Relaxed surfaces of Be4Te3Se (P-4m2)

Miller indices refer to the conventional cell with roughly a = 3.9 Å, c = 11.1 Å. A slab's termination, or an adsorbate's site, needn't be the most stable one. Unless it was free, the lattice is the bulk crystal's, which may come from another functional.

A (100) slab (12 Be, 3 Se and 9 Te atoms), relaxed in r2SCAN with the first 8 atoms held:
24
Lattice="3.92 0 0 0 11.0489 0 0 0 24.06" pbc="T T F"
Te 0 0 11.05
Be 1.96 1.436 11.05
Se 0 5.524 11.05
Be 1.96 6.743 11.05
Te 1.96 2.868 13.01
Be 0 4.306 13.01
Te 1.96 8.181 13.01
Be 0 9.613 13.01
Te 0 10.965 6.907
Se 0 5.442 7.197
Be 1.96 1.061 7.535
Be 1.96 6.391 7.603
Be 0 9.669 9.002
Te 1.96 2.853 9.086
Be 0 4.295 9.111
Te 1.96 8.238 9.078
Se 0 5.56 14.876
Te 0 0.014 15.016
Be 1.96 6.772 15.017
Be 1.96 1.473 15.064
Be 0 3.951 16.332
Be 0 9.209 16.503
Te 1.96 2.867 17.085
Te 1.96 8.045 17.117

A (114) slab (24 Be, 6 Se and 18 Te atoms), relaxed in r2SCAN:
48
Lattice="5.5437 0 0 0 15.6528 0 0 0 24.2732" pbc="T T F"
Te 2.806 5.737 6.94
Te 2.791 9.8 6.964
Te 2.776 13.806 7.156
Se 2.739 1.815 7.371
Be 1.71 7.763 7.559
Be 1.787 3.722 7.712
Be 1.692 11.777 7.684
Be 1.586 0.058 7.915
Be 4.074 5.8 9.037
Te 5.462 7.804 9.108
Be 4.059 9.808 9.068
Be 4.097 1.777 9.159
Te 5.464 3.803 9.164
Te 5.455 11.792 9.242
Be 4.042 13.78 9.261
Se 5.451 15.595 9.322
Te 2.71 5.834 11.092
Be 1.311 7.829 11.119
Te 2.702 9.826 11.123
Te 2.709 1.846 11.175
Be 1.31 3.84 11.177
Se 2.696 13.652 11.166
Be 1.322 15.492 11.161
Be 1.296 11.819 11.268
Be 4.068 13.542 13.005
Be 4.082 5.868 13.096
Te 5.481 7.862 13.099
Be 4.094 9.869 13.113
Se 5.468 11.709 13.107
Be 4.083 1.879 13.154
Te 5.482 3.875 13.181
Te 5.474 15.535 13.15
Se 2.679 9.766 14.952
Be 1.27 11.581 15.012
Te 2.683 13.569 15.031
Te 2.692 5.906 15.109
Be 1.325 7.931 15.114
Te 2.69 1.904 15.165
Be 1.302 3.908 15.236
Be 1.287 15.553 15.205
Be 4.358 9.65 16.358
Be 4.559 5.987 16.562
Be 4.464 13.584 16.59
Be 4.482 1.945 16.714
Se 5.511 7.893 16.902
Te 0.004 11.555 17.117
Te 0.034 3.971 17.333
Te 0.019 15.561 17.31

A (113) slab (40 Be, 10 Se and 30 Te atoms), relaxed in r2SCAN with the first 32 atoms held:
80
Lattice="11.0874 0 0 2.7719 13.8285 0 0 0 25.3335" pbc="T T F"
Se 2.772 2.747 10.696
Se 8.316 2.747 10.696
Be 1.386 0.94 11.071
Be 6.93 0.94 11.071
Te 5.544 12.786 11.313
Te 11.087 12.786 11.313
Be 4.158 10.809 11.559
Be 9.702 10.809 11.559
Te 5.544 8.828 11.803
Te 11.087 8.828 11.803
Be 4.158 6.847 12.047
Be 9.702 6.847 12.047
Te 5.544 4.87 12.294
Te 11.087 4.87 12.294
Be 4.158 2.887 12.536
Be 9.702 2.887 12.536
Se 5.544 1.08 12.911
Se 11.087 1.08 12.911
Be 6.93 13.102 13.285
Be 12.473 13.102 13.285
Te 2.772 11.119 13.528
Te 8.316 11.119 13.528
Be 6.93 9.142 13.774
Be 12.473 9.142 13.774
Te 2.772 7.161 14.018
Te 8.316 7.161 14.018
Be 1.386 5.181 14.262
Be 6.93 5.181 14.262
Te 2.772 3.203 14.508
Te 8.316 3.203 14.508
Be 1.386 1.221 14.751
Be 6.93 1.221 14.751
Te 11.606 12.188 7.128
Te 5.311 12.126 7.153
Te 11.262 8.134 7.637
Te 5.709 8.084 7.666
Be 2.969 12.287 7.771
Be 4.595 10.101 8.034
Be 10.364 10.299 8
Se 5.602 4.314 8.546
Se 11.131 4.337 8.519
Be 10.18 6.273 8.648
Be 4.649 6.229 8.674
Te 5.613 0.631 8.948
Te 11.184 0.707 9.006
Be 6.85 12.591 9.223
Be 4.476 2.632 9.314
Be 9.94 2.713 9.272
Be 12.405 12.658 9.34
Te 8.39 10.58 9.442
Te 2.793 10.473 9.623
Be 12.421 8.496 9.745
Be 6.972 8.572 9.725
Te 2.764 6.547 10.078
Te 8.319 6.565 10.076
Be 1.395 4.531 10.322
Be 6.944 4.547 10.318
Se 11.084 13.248 15.076
Se 5.543 13.265 15.078
Be 9.781 11.416 15.506
Be 4.149 11.5 15.499
Te 5.558 9.483 15.684
Te 11.156 9.376 15.872
Be 4.087 7.301 15.998
Be 4.477 3.387 16.105
Be 10.104 3.433 16.057
Be 9.622 7.354 16.111
Te 5.65 5.432 16.344
Te 11.168 5.479 16.401
Be 7.249 13.4 16.45
Be 12.787 13.366 16.455
Te 5.675 1.549 16.89
Te 11.213 1.521 16.864
Be 2.117 9.714 17.2
Be 7.453 9.886 17.152
Se 2.866 11.731 17.281
Se 8.414 11.774 17.251
Be 5.751 7.712 17.56
Te 3.304 7.851 18.2
Te 8.096 7.9 18.165

A (201) slab (24 Be, 6 Se and 18 Te atoms), relaxed in r2SCAN with the first 18 atoms held:
48
Lattice="3.92 0 0 0 22.4428 0 0 0 25.6264" pbc="T T F"
Be 0 14.776 10.777
Se 0 4.755 10.99
Be 1.96 5.955 11.203
Te 1.96 18.592 11.454
Be 0 20.002 11.704
Te 0 10.194 11.955
Be 1.96 11.608 12.205
Te 1.96 1.796 12.456
Be 0 3.213 12.707
Se 0 15.634 12.92
Be 1.96 16.834 13.132
Te 1.96 7.029 13.384
Be 0 8.438 13.634
Te 0 21.073 13.885
Be 1.96 0.044 14.135
Te 1.96 12.676 14.385
Be 0 14.092 14.637
Se 0 4.07 14.849
Se 0 5.311 7.211
Te 1.96 19.083 7.445
Be 1.96 6.123 7.762
Te 0 10.845 7.881
Be 0 20.107 8.229
Te 1.96 2.361 8.454
Be 1.96 11.858 8.701
Be 0 3.712 8.804
Se 0 16.211 9.172
Be 1.96 17.344 9.208
Te 1.96 7.758 9.523
Be 0 9.165 9.664
Te 0 21.732 10.007
Be 1.96 0.724 10.139
Te 1.96 13.348 10.552
Be 1.96 5.311 15.139
Te 1.96 17.983 15.363
Be 0 19.396 15.658
Te 0 9.522 15.881
Be 0 2.296 15.973
Be 1.96 10.935 16.144
Te 1.96 1.133 16.514
Be 1.96 16.002 16.548
Se 0 14.998 16.811
Be 0 7.449 17.033
Te 1.96 6.198 17.443
Be 1.96 21.462 17.582
Be 0 13.091 17.885
Te 0 20.253 17.996
Te 1.96 11.937 18.436
